Relaxed structures from a DFT study of Al(CH3CH(CH2)CH3)3Br adsorbed on Al-terminated Al3Ta(110)

They can include metastable forms and reference structures, such as a clean host or a free molecule. Learned potentials proposed many of the starting structures, and made any amorphous part.

A slab (Al89BrC12H27Ta24), relaxed in rev-vdW-DF2 with the first 64 atoms held:
153
Lattice="13.8361 0 0 -3.2695 13.4442 0 0 0 30" pbc="T T F"
Al 2.39 0.84 6
Al 9.308 0.84 6
Al 0.252 2.521 6
Al 7.17 2.521 6
Al 5.032 4.201 6
Al 11.95 4.201 6
Al 2.893 5.882 6
Al 9.811 5.882 6
Al 0.755 7.562 6
Al 7.673 7.562 6
Al -1.383 9.243 6
Al 5.535 9.243 6
Al 3.397 10.923 6
Al 10.315 10.923 6
Al 1.259 12.604 6
Al 8.177 12.604 6
Al 0 0 7.36
Ta 6.918 0 7.36
Al 4.78 1.681 7.36
Ta 11.698 1.681 7.36
Ta 2.642 3.361 7.36
Al 9.56 3.361 7.36
Al 0.503 5.042 7.36
Ta 7.421 5.042 7.36
Ta -1.635 6.722 7.36
Al 5.283 6.722 7.36
Ta 3.145 8.403 7.36
Al 10.063 8.403 7.36
Al 1.007 10.083 7.36
Ta 7.925 10.083 7.36
Ta -1.131 11.764 7.36
Al 5.787 11.764 7.36
Al 2.39 0.84 8.72
Al 9.308 0.84 8.72
Al 0.252 2.521 8.72
Al 7.17 2.521 8.72
Al 5.032 4.201 8.72
Al 11.95 4.201 8.72
Al 2.893 5.882 8.72
Al 9.811 5.882 8.72
Al 0.755 7.562 8.72
Al 7.673 7.562 8.72
Al -1.383 9.243 8.72
Al 5.535 9.243 8.72
Al 3.397 10.923 8.72
Al 10.315 10.923 8.72
Al 1.259 12.604 8.72
Al 8.177 12.604 8.72
Ta 0 0 10.079
Al 6.918 0 10.079
Ta 4.78 1.681 10.079
Al 11.698 1.681 10.079
Al 2.642 3.361 10.079
Ta 9.56 3.361 10.079
Ta 0.503 5.042 10.079
Al 7.421 5.042 10.079
Al -1.635 6.722 10.079
Ta 5.283 6.722 10.079
Al 3.145 8.403 10.079
Ta 10.063 8.403 10.079
Ta 1.007 10.083 10.079
Al 7.925 10.083 10.079
Al -1.131 11.764 10.079
Ta 5.787 11.764 10.079
Al 2.39 0.84 11.399
Al 9.305 0.836 11.412
Al 0.251 2.521 11.412
Al 7.166 2.518 11.412
Al 5.031 4.2 11.416
Al 11.949 4.202 11.413
Al 2.895 5.884 11.413
Al 9.811 5.882 11.414
Al 0.758 7.57 11.416
Al 7.672 7.562 11.413
Al -1.378 9.246 11.415
Al 5.534 9.242 11.396
Al 3.398 10.925 11.437
Al 10.315 10.925 11.413
Al 1.262 12.604 11.415
Al 8.173 12.604 11.417
Ta 11.692 1.679 12.796
Ta 2.635 3.365 12.787
Ta 7.421 5.039 12.795
Ta -1.631 6.728 12.797
Ta 3.161 8.41 12.78
Ta 7.925 10.081 12.791
Ta -1.127 11.777 12.787
Ta 3.639 13.439 12.773
Al 4.77 1.675 13.005
Al 9.554 3.355 13.012
Al 0.507 5.052 13.005
Al 5.282 6.71 12.995
Al 10.069 8.409 13.006
Al 1.038 10.114 13.039
Al 5.766 11.748 13.009
Al 10.557 13.443 13.003
Al 9.288 0.828 14.049
Al 2.364 0.851 14.028
Al 0.243 2.531 14.047
Al 7.163 2.504 14.048
Al 5.541 9.218 14.019
Al 5.027 4.199 14.057
Al 11.948 4.205 14.051
Al 2.895 5.896 14.052
Al 9.814 5.884 14.052
Al 0.771 7.576 14.055
Al 7.68 7.557 14.05
Al -1.374 9.257 14.053
Al 10.322 10.928 14.052
Al 1.257 12.63 14.095
Al 8.17 12.6 14.056
Al 3.409 10.94 14.181
H 2.802 0.79 16.099
H 5.172 0.083 16.172
H 0.881 12.009 16.224
Br 3.79 10.72 16.671
C 1.158 12.948 16.761
H 5.167 13.314 16.765
H -1.502 12.144 16.9
H 6.607 1.663 16.964
H 0.915 9.674 16.96
C 3.188 0.34 17.067
H 9.674 1.023 17.345
H 4.261 2.193 17.502
H 7.874 2.815 17.46
H -0.143 8.392 17.599
C -1.244 12.953 17.602
H 1.131 0.136 17.745
C 8.917 0.287 17.666
H -0.631 10.096 17.745
C 7.158 2.064 17.834
C 0.231 9.413 17.787
C 3.485 1.554 17.948
H 2.578 2.163 18.087
Al 2.337 12.177 18.245
H 6.173 12.902 18.168
H 2.872 8.717 18.432
H 6.433 2.583 18.48
C 7.877 0.939 18.582
H -0.991 12.496 18.571
H 3.837 1.238 18.944
H 1.745 7.46 18.989
C 0.952 9.489 19.139
C 2.106 8.483 19.186
C 3.634 13.359 19.198
H 8.436 1.418 19.41
C 1.423 10.917 19.498
H 0.54 11.503 19.829
H 4.224 12.648 19.811
H 6.272 0.445 19.942
H 0.221 9.168 19.906
H 2.591 8.486 20.173
H 2.058 10.855 20.403

A slab (Al89BrC12H27Ta24), relaxed in rev-vdW-DF2 with the first 64 atoms held:
153
Lattice="13.8361 0 0 -3.2695 13.4442 0 0 0 30" pbc="T T F"
Al 2.39 0.84 6
Al 9.308 0.84 6
Al 0.252 2.521 6
Al 7.17 2.521 6
Al 5.032 4.201 6
Al 11.95 4.201 6
Al 2.893 5.882 6
Al 9.811 5.882 6
Al 0.755 7.562 6
Al 7.673 7.562 6
Al -1.383 9.243 6
Al 5.535 9.243 6
Al 3.397 10.923 6
Al 10.315 10.923 6
Al 1.259 12.604 6
Al 8.177 12.604 6
Al 0 0 7.36
Ta 6.918 0 7.36
Al 4.78 1.681 7.36
Ta 11.698 1.681 7.36
Ta 2.642 3.361 7.36
Al 9.56 3.361 7.36
Al 0.503 5.042 7.36
Ta 7.421 5.042 7.36
Ta -1.635 6.722 7.36
Al 5.283 6.722 7.36
Ta 3.145 8.403 7.36
Al 10.063 8.403 7.36
Al 1.007 10.083 7.36
Ta 7.925 10.083 7.36
Ta -1.131 11.764 7.36
Al 5.787 11.764 7.36
Al 2.39 0.84 8.72
Al 9.308 0.84 8.72
Al 0.252 2.521 8.72
Al 7.17 2.521 8.72
Al 5.032 4.201 8.72
Al 11.95 4.201 8.72
Al 2.893 5.882 8.72
Al 9.811 5.882 8.72
Al 0.755 7.562 8.72
Al 7.673 7.562 8.72
Al -1.383 9.243 8.72
Al 5.535 9.243 8.72
Al 3.397 10.923 8.72
Al 10.315 10.923 8.72
Al 1.259 12.604 8.72
Al 8.177 12.604 8.72
Ta 0 0 10.079
Al 6.918 0 10.079
Ta 4.78 1.681 10.079
Al 11.698 1.681 10.079
Al 2.642 3.361 10.079
Ta 9.56 3.361 10.079
Ta 0.503 5.042 10.079
Al 7.421 5.042 10.079
Al -1.635 6.722 10.079
Ta 5.283 6.722 10.079
Al 3.145 8.403 10.079
Ta 10.063 8.403 10.079
Ta 1.007 10.083 10.079
Al 7.925 10.083 10.079
Al -1.131 11.764 10.079
Ta 5.787 11.764 10.079
Al 2.396 0.843 11.416
Al 9.306 0.84 11.397
Al 0.252 2.522 11.413
Al 7.172 2.522 11.439
Al 5.034 4.201 11.411
Al 11.947 4.201 11.416
Al 2.892 5.881 11.402
Al 9.809 5.877 11.411
Al 0.754 7.562 11.413
Al 7.67 7.56 11.414
Al -1.384 9.242 11.414
Al 5.534 9.241 11.415
Al 3.399 10.925 11.414
Al 10.315 10.923 11.415
Al 1.262 12.612 11.417
Al 8.175 12.604 11.413
Ta 6.936 0.009 12.786
Ta 11.699 1.677 12.79
Ta 2.647 3.373 12.79
Ta 7.412 5.037 12.765
Ta 12.195 6.718 12.795
Ta 3.139 8.405 12.789
Ta 7.924 10.079 12.796
Ta -1.128 11.766 12.797
Al 0.006 0.004 13.006
Al 4.814 1.71 13.043
Al 9.541 3.346 12.999
Al 0.494 5.039 13.001
Al 5.272 6.714 12.999
Al 10.054 8.391 13.015
Al 1.009 10.091 13.007
Al 5.787 11.753 12.997
Al 9.317 0.817 14.022
Al 2.867 5.889 14.037
Al 0.744 7.57 14.048
Al 2.4 0.851 14.053
Al 0.259 2.524 14.053
Al 5.027 4.222 14.082
Al 11.944 4.197 14.056
Al 9.788 5.862 14.052
Al 7.662 7.54 14.05
Al -1.387 9.243 14.053
Al 5.531 9.239 14.055
Al 3.399 10.936 14.051
Al 10.317 10.922 14.053
Al 1.274 12.616 14.056
Al 8.185 12.598 14.051
Al 7.193 2.552 14.191
H 5.59 5.139 15.951
H 3.183 5.696 16.202
H 4.696 3.635 16.483
H 9.477 5.272 16.523
H 9.659 7.795 16.595
Br 7.637 2.473 16.674
C 5.005 4.66 16.777
H 7.446 6.62 16.892
H 4.884 7.413 16.873
C 3.808 5.529 17.133
H 11.171 7.012 17.13
C 10.105 7.154 17.375
C 9.361 5.817 17.494
C 4.225 6.921 17.606
H 2.55 3.856 17.744
C 7.858 6.017 17.73
H 3.348 7.569 17.76
Al 6.625 4.463 18.001
C 2.864 4.843 18.118
H 1.962 5.45 18.288
H 10.043 7.706 18.328
H 4.912 1.911 18.358
H 11.096 4.831 18.386
H 9.571 3.938 18.6
C 10.015 4.944 18.567
H 7.739 6.665 18.625
H 4.771 6.859 18.563
H 3.361 4.694 19.089
H 6.077 0.976 19.318
C 5.167 1.595 19.383
H 9.887 5.403 19.562
H 4.35 0.956 19.752
C 6.551 3.688 19.83
H 7.5 3.125 19.951
C 5.395 2.794 20.308
H 4.467 3.396 20.306
H 6.654 4.545 20.526
C 5.623 2.318 21.747
H 6.532 1.697 21.805
H 4.778 1.717 22.118
H 5.76 3.171 22.429

A slab (Al89BrC12H27Ta24), relaxed in rev-vdW-DF2 with the first 64 atoms held:
153
Lattice="13.8361 0 0 -3.2695 13.4442 0 0 0 30" pbc="T T F"
Al 2.39 0.84 6
Al 9.308 0.84 6
Al 0.252 2.521 6
Al 7.17 2.521 6
Al 5.032 4.201 6
Al 11.95 4.201 6
Al 2.893 5.882 6
Al 9.811 5.882 6
Al 0.755 7.562 6
Al 7.673 7.562 6
Al -1.383 9.243 6
Al 5.535 9.243 6
Al 3.397 10.923 6
Al 10.315 10.923 6
Al 1.259 12.604 6
Al 8.177 12.604 6
Al 0 0 7.36
Ta 6.918 0 7.36
Al 4.78 1.681 7.36
Ta 11.698 1.681 7.36
Ta 2.642 3.361 7.36
Al 9.56 3.361 7.36
Al 0.503 5.042 7.36
Ta 7.421 5.042 7.36
Ta -1.635 6.722 7.36
Al 5.283 6.722 7.36
Ta 3.145 8.403 7.36
Al 10.063 8.403 7.36
Al 1.007 10.083 7.36
Ta 7.925 10.083 7.36
Ta -1.131 11.764 7.36
Al 5.787 11.764 7.36
Al 2.39 0.84 8.72
Al 9.308 0.84 8.72
Al 0.252 2.521 8.72
Al 7.17 2.521 8.72
Al 5.032 4.201 8.72
Al 11.95 4.201 8.72
Al 2.893 5.882 8.72
Al 9.811 5.882 8.72
Al 0.755 7.562 8.72
Al 7.673 7.562 8.72
Al -1.383 9.243 8.72
Al 5.535 9.243 8.72
Al 3.397 10.923 8.72
Al 10.315 10.923 8.72
Al 1.259 12.604 8.72
Al 8.177 12.604 8.72
Ta 0 0 10.079
Al 6.918 0 10.079
Ta 4.78 1.681 10.079
Al 11.698 1.681 10.079
Al 2.642 3.361 10.079
Ta 9.56 3.361 10.079
Ta 0.503 5.042 10.079
Al 7.421 5.042 10.079
Al -1.635 6.722 10.079
Ta 5.283 6.722 10.079
Al 3.145 8.403 10.079
Ta 10.063 8.403 10.079
Ta 1.007 10.083 10.079
Al 7.925 10.083 10.079
Al -1.131 11.764 10.079
Ta 5.787 11.764 10.079
Al 2.39 0.84 11.396
Al 9.305 0.836 11.41
Al 0.251 2.521 11.412
Al 7.166 2.519 11.416
Al 5.031 4.199 11.416
Al 11.949 4.202 11.413
Al 2.895 5.884 11.414
Al 9.812 5.882 11.415
Al 0.758 7.57 11.417
Al 7.672 7.562 11.413
Al -1.377 9.246 11.416
Al 5.534 9.242 11.396
Al 3.399 10.925 11.437
Al 10.315 10.925 11.413
Al 1.262 12.603 11.415
Al 8.173 12.604 11.416
Ta 11.692 1.679 12.795
Ta 2.635 3.364 12.786
Ta 7.421 5.038 12.796
Ta -1.631 6.727 12.797
Ta 3.162 8.41 12.784
Ta 7.926 10.08 12.791
Ta -1.126 11.777 12.786
Ta 3.64 13.439 12.771
Al 4.769 1.672 13.004
Al 9.552 3.353 13.013
Al 0.507 5.052 13.005
Al 5.283 6.71 12.997
Al 10.07 8.408 13.007
Al 1.039 10.114 13.042
Al 5.768 11.749 13.004
Al 10.557 13.442 13.002
Al 2.363 0.849 14.023
Al 9.288 0.826 14.047
Al 0.243 2.53 14.046
Al 5.543 9.218 14.02
Al 7.16 2.5 14.054
Al 5.026 4.196 14.058
Al 11.948 4.204 14.051
Al 2.896 5.894 14.052
Al 9.814 5.882 14.053
Al 0.77 7.575 14.057
Al 7.681 7.557 14.051
Al -1.372 9.256 14.054
Al 10.324 10.928 14.053
Al 1.258 12.624 14.097
Al 8.171 12.6 14.055
Al 3.418 10.945 14.182
H 2.774 0.698 16.057
H 1.919 13.42 16.101
H 0.829 11.95 16.271
Br 3.902 10.843 16.677
C 1.16 12.906 16.735
H 9.365 1.469 16.764
H 6.891 1.273 16.935
C 3.256 0.382 17.038
H 4.485 2.184 17.114
H 1.042 9.669 17.131
H 5.613 13.211 17.056
H -1.489 12.239 17.25
C 8.896 0.779 17.49
H 8.001 3.373 17.644
C 3.683 1.695 17.69
H 2.835 2.395 17.754
C -1.14 13.129 17.797
H 1.272 0.362 17.932
C 7.492 1.252 17.873
H 0 8.434 17.875
C 0.393 9.457 17.999
H -0.462 10.151 17.963
Al 2.402 12.261 18.227
H 9.55 0.755 18.378
C 7.551 2.694 18.39
H 3.075 8.839 18.536
H 6.547 3.073 18.631
H 4.058 1.523 18.712
H -0.802 12.805 18.793
C 6.838 0.288 18.889
H 2.006 7.574 19.187
H 8.159 2.747 19.308
C 2.352 8.611 19.334
C 1.174 9.589 19.312
H 6.172 0.866 19.56
C 1.631 11.038 19.597
H 4.348 13.326 19.56
H 0.755 11.616 19.961
H 0.489 9.28 20.125
H 2.886 8.656 20.295
H 2.326 11.028 20.458

A slab (Al89BrC12H27Ta24), relaxed in rev-vdW-DF2 with the first 64 atoms held:
153
Lattice="13.8361 0 0 -3.2695 13.4442 0 0 0 30" pbc="T T F"
Al 2.39 0.84 6
Al 9.308 0.84 6
Al 0.252 2.521 6
Al 7.17 2.521 6
Al 5.032 4.201 6
Al 11.95 4.201 6
Al 2.893 5.882 6
Al 9.811 5.882 6
Al 0.755 7.562 6
Al 7.673 7.562 6
Al -1.383 9.243 6
Al 5.535 9.243 6
Al 3.397 10.923 6
Al 10.315 10.923 6
Al 1.259 12.604 6
Al 8.177 12.604 6
Al 0 0 7.36
Ta 6.918 0 7.36
Al 4.78 1.681 7.36
Ta 11.698 1.681 7.36
Ta 2.642 3.361 7.36
Al 9.56 3.361 7.36
Al 0.503 5.042 7.36
Ta 7.421 5.042 7.36
Ta -1.635 6.722 7.36
Al 5.283 6.722 7.36
Ta 3.145 8.403 7.36
Al 10.063 8.403 7.36
Al 1.007 10.083 7.36
Ta 7.925 10.083 7.36
Ta -1.131 11.764 7.36
Al 5.787 11.764 7.36
Al 2.39 0.84 8.72
Al 9.308 0.84 8.72
Al 0.252 2.521 8.72
Al 7.17 2.521 8.72
Al 5.032 4.201 8.72
Al 11.95 4.201 8.72
Al 2.893 5.882 8.72
Al 9.811 5.882 8.72
Al 0.755 7.562 8.72
Al 7.673 7.562 8.72
Al -1.383 9.243 8.72
Al 5.535 9.243 8.72
Al 3.397 10.923 8.72
Al 10.315 10.923 8.72
Al 1.259 12.604 8.72
Al 8.177 12.604 8.72
Ta 0 0 10.079
Al 6.918 0 10.079
Ta 4.78 1.681 10.079
Al 11.698 1.681 10.079
Al 2.642 3.361 10.079
Ta 9.56 3.361 10.079
Ta 0.503 5.042 10.079
Al 7.421 5.042 10.079
Al -1.635 6.722 10.079
Ta 5.283 6.722 10.079
Al 3.145 8.403 10.079
Ta 10.063 8.403 10.079
Ta 1.007 10.083 10.079
Al 7.925 10.083 10.079
Al -1.131 11.764 10.079
Ta 5.787 11.764 10.079
Al 2.391 0.84 11.413
Al 9.308 0.84 11.413
Al 0.253 2.527 11.413
Al 7.17 2.52 11.412
Al 5.031 4.201 11.399
Al 11.955 4.205 11.412
Al 2.892 5.885 11.416
Al 9.812 5.884 11.413
Al 0.756 7.564 11.438
Al 7.671 7.561 11.415
Al -1.383 9.242 11.395
Al 5.534 9.238 11.415
Al 3.393 10.919 11.415
Al 10.315 10.923 11.413
Al 1.259 12.6 11.417
Al 8.177 12.604 11.414
Ta 11.702 1.686 12.797
Ta 2.651 3.367 12.782
Ta 7.425 5.037 12.788
Ta -1.634 6.739 12.778
Ta 3.141 8.391 12.775
Ta 7.922 10.083 12.795
Ta -1.134 11.763 12.791
Ta 3.649 13.439 12.796
Al 0.004 0.007 13.007
Al 4.78 1.67 13.001
Al 9.567 3.367 13.007
Al 0.524 5.079 13.039
Al 5.277 6.709 13.011
Al 10.051 8.4 12.994
Al 0.996 10.058 13.008
Al 5.781 11.756 13.01
Al 0.262 2.533 14.048
Al 7.18 2.516 14.048
Al 5.043 4.176 14.029
Al 11.957 4.22 14.049
Al 9.823 5.889 14.05
Al -1.411 9.242 14.018
Al 2.393 0.85 14.053
Al 9.312 0.84 14.051
Al 2.913 5.883 14.096
Al 7.671 7.558 14.055
Al 5.519 9.232 14.052
Al 3.389 10.901 14.053
Al 10.308 10.929 14.051
Al 1.256 12.595 14.058
Al 8.177 12.607 14.051
Al 0.764 7.582 14.185
H 4.679 4.366 16.113
H 2.347 5.134 16.201
H 3.376 6.649 16.189
H -0.794 5.332 16.664
H 5.758 6.524 16.738
Br 0.529 7.999 16.675
C 3.109 5.728 16.756
H 0.984 3.517 17.012
C 4.348 4.893 17.064
H 3.373 9.038 17.052
H 11.761 4.216 17.224
H -0.315 2.402 17.505
C 5.544 5.744 17.486
C 12.513 4.955 17.556
H 6.446 5.122 17.595
H 3.283 3.089 17.676
H 4.413 10.318 17.721
H 4.929 8.618 17.815
C 0.394 3.161 17.876
C 4.056 9.287 17.882
C 4.079 3.752 18.044
H 11.975 5.81 17.995
H 4.987 3.148 18.198
Al 1.951 6.509 18.25
H 5.352 6.241 18.449
C -0.344 4.322 18.547
H 1.087 2.663 18.571
H 1.414 9.924 18.558
H 3.764 4.144 19.027
C 0.613 5.354 19.178
C 3.345 9.155 19.234
H 2.521 11.176 19.165
C 2.177 10.141 19.321
H 12.884 3.881 19.361
C 2.896 7.709 19.537
H 0.004 6.083 19.75
H 3.793 7.115 19.809
H 1.211 4.837 19.958
H 4.074 9.458 20.012
H 1.691 10.091 20.308
H 2.287 7.719 20.461
